Relaxed structures: Fm-3m NaBr(100) on Pnma LaAsTe(100)

5 cells of NaBr(100) on 2 of LaAsTe(100), with [011] along [010]; the film is strained by +0.4% and −0.5% in the plane and +0.2% along its normal. The learned potential PET-MAD placed the film on the substrate, for up to three pairs of terminations. DFT then relaxed up to 6 Å on each side of the interface, with the rest of the substrate held and the rest of the film rigid, and the same atoms of each slab alone.

The interface (24 As, 35 Br, 24 La, 35 Na and 24 Te atoms), relaxed in r2SCAN+rVV10:
142
Lattice="4.1834 0 0 0 20.7203 0 0 0 57.6" pbc="T T F"
La 1.04 6.822 6.942
La 1.04 17.182 6.942
Te 3.129 8.959 7.741
Te 3.129 19.319 7.741
As 3.128 4.862 8.04
As 3.128 15.223 8.04
Te 1.052 1.614 9.446
Te 1.052 11.975 9.446
As 1.041 5.607 9.468
As 1.041 15.967 9.468
La 1.034 8.918 10.44
La 1.034 19.278 10.44
La 3.142 3.507 10.853
La 3.142 13.867 10.853
Te 3.133 6.813 11.836
Te 3.133 17.174 11.836
As 3.122 0.432 11.941
As 3.122 10.793 11.941
Te 1.046 3.619 13.34
As 1.046 9.961 13.309
Te 1.046 13.979 13.34
As 1.046 20.321 13.309
La 1.046 6.795 14.375
La 1.046 17.155 14.375
La 3.138 1.615 14.796
La 3.138 11.975 14.796
Te 3.138 8.799 15.831
Te 3.138 19.159 15.831
As 3.138 4.78 15.862
As 3.138 15.141 15.862
Te 1.046 1.561 17.289
As 1.046 5.58 17.258
Te 1.046 11.921 17.289
As 1.046 15.94 17.258
La 1.046 8.745 18.324
La 1.046 19.106 18.324
La 3.138 3.565 18.745
La 3.138 13.925 18.745
As 3.138 0.4 19.811
Te 3.138 6.741 19.779
As 3.138 10.76 19.811
Te 3.138 17.102 19.779
Te 1.046 3.619 21.238
As 1.046 9.961 21.207
Te 1.046 13.979 21.238
As 1.046 20.321 21.207
La 1.046 6.795 22.273
La 1.046 17.155 22.273
La 3.138 1.615 22.694
La 3.138 11.975 22.694
Te 3.138 8.799 23.729
Te 3.138 19.159 23.729
As 3.138 4.78 23.76
As 3.138 15.141 23.76
As 1.046 5.592 25.172
Te 1.046 11.901 25.243
As 1.046 15.931 25.155
Te 1.046 1.604 25.266
La 1.046 18.979 26.148
La 1.046 8.652 26.26
La 3.138 13.998 26.634
La 3.138 3.705 26.698
As 3.137 0.419 27.402
As 3.138 10.787 27.62
Te 3.138 17.112 27.625
Te 3.137 6.758 27.768
As 1.046 20.331 28.852
As 1.046 10.027 29.064
Te 1.046 14.132 29.17
Te 1.046 3.612 29.363
Na 1.046 17.373 29.961
La 3.138 1.403 30.198
Na 1.046 6.961 30.281
La 3.138 12.093 30.341
Br 3.138 19.025 31.759
Br 3.138 6.066 32.473
Br 3.138 10.163 32.666
Na 1.046 4.214 32.824
Br 3.138 13.919 32.81
Br 3.138 1.869 33.148
Na 1.046 20.276 33.161
Na 1.046 12.012 33.404
Na 3.138 6.083 35.638
Br 1.046 3.907 35.818
Na 3.138 14.244 35.834
Br 1.046 8.019 35.923
Na 3.138 9.97 35.892
Br 1.046 16.297 35.876
Br 1.046 20.378 35.928
Na 3.138 1.873 36.038
Na 3.138 18.221 36.02
Br 1.046 12.126 36.081
Br 3.138 1.785 38.885
Na 1.046 3.857 38.885
Br 3.138 5.929 38.885
Na 1.046 8.001 38.885
Br 3.138 10.073 38.885
Na 1.046 12.145 38.885
Br 3.138 14.217 38.885
Na 1.046 16.289 38.885
Br 3.138 18.361 38.885
Na 1.046 20.433 38.885
Na 3.138 1.785 41.838
Br 1.046 3.857 41.838
Na 3.138 5.929 41.838
Br 1.046 8.001 41.838
Na 3.138 10.073 41.838
Br 1.046 12.145 41.838
Na 3.138 14.217 41.838
Br 1.046 16.289 41.838
Na 3.138 18.361 41.838
Br 1.046 20.433 41.838
Br 3.138 1.785 44.79
Na 1.046 3.857 44.79
Br 3.138 5.929 44.79
Na 1.046 8.001 44.79
Br 3.138 10.073 44.79
Na 1.046 12.145 44.79
Br 3.138 14.217 44.79
Na 1.046 16.289 44.79
Br 3.138 18.361 44.79
Na 1.046 20.433 44.79
Br 1.046 3.853 47.725
Br 1.046 7.997 47.725
Br 1.046 12.141 47.725
Br 1.046 16.285 47.725
Br 1.046 20.43 47.725
Na 3.146 1.787 47.762
Na 3.146 5.931 47.762
Na 3.146 10.075 47.762
Na 3.146 14.219 47.762
Na 3.146 18.363 47.762
Na 1.049 3.853 50.625
Na 1.049 7.997 50.625
Na 1.049 12.141 50.625
Na 1.049 16.285 50.625
Na 1.049 20.429 50.625
Br 3.139 1.779 50.755
Br 3.139 5.923 50.755
Br 3.139 10.067 50.755
Br 3.139 14.211 50.755
Br 3.139 18.355 50.755

The strained slab of Fm-3m NaBr(100) alone (35 Br and 35 Na atoms), relaxed in r2SCAN+rVV10:
70
Lattice="4.1834 0 0 0 20.7203 0 0 0 32" pbc="T T F"
Br 3.146 1.745 7.087
Br 3.147 5.889 7.089
Br 3.146 10.033 7.085
Br 3.145 14.177 7.088
Br 3.144 18.322 7.085
Na 1.056 3.818 7.228
Na 1.057 7.962 7.219
Na 1.056 12.108 7.217
Na 1.056 16.25 7.219
Na 1.05 20.398 7.217
Na 3.141 1.748 10.068
Br 1.05 3.817 10.109
Na 3.143 5.89 10.066
Br 1.051 7.962 10.111
Na 3.141 10.033 10.068
Br 1.048 12.103 10.111
Na 3.141 14.175 10.07
Br 1.052 16.249 10.108
Na 3.142 18.321 10.065
Br 1.048 20.393 10.111
Br 3.143 1.747 13.046
Na 1.051 3.819 13.046
Br 3.143 5.891 13.046
Na 1.051 7.963 13.046
Br 3.143 10.035 13.046
Na 1.051 12.107 13.046
Br 3.143 14.179 13.046
Na 1.051 16.251 13.046
Br 3.143 18.323 13.046
Na 1.051 20.395 13.046
Na 3.143 1.747 15.998
Br 1.051 3.819 15.998
Na 3.143 5.891 15.998
Br 1.051 7.963 15.998
Na 3.143 10.035 15.998
Br 1.051 12.107 15.998
Na 3.143 14.179 15.998
Br 1.051 16.251 15.998
Na 3.143 18.323 15.998
Br 1.051 20.395 15.998
Br 3.143 1.747 18.95
Na 1.051 3.819 18.95
Br 3.143 5.891 18.95
Na 1.051 7.963 18.95
Br 3.143 10.035 18.95
Na 1.051 12.107 18.95
Br 3.143 14.179 18.95
Na 1.051 16.251 18.95
Br 3.143 18.323 18.95
Na 1.051 20.395 18.95
Na 3.151 1.749 21.922
Br 1.051 3.816 21.885
Na 3.151 5.893 21.922
Br 1.051 7.96 21.885
Na 3.151 10.037 21.922
Br 1.051 12.104 21.885
Na 3.151 14.181 21.922
Br 1.051 16.248 21.885
Na 3.151 18.325 21.922
Br 1.051 20.392 21.885
Na 1.054 3.816 24.785
Na 1.054 7.96 24.785
Na 1.054 12.104 24.785
Na 1.054 16.248 24.785
Na 1.054 20.392 24.785
Br 3.144 1.741 24.915
Br 3.144 5.885 24.915
Br 3.144 10.029 24.915
Br 3.144 14.174 24.915
Br 3.144 18.317 24.915
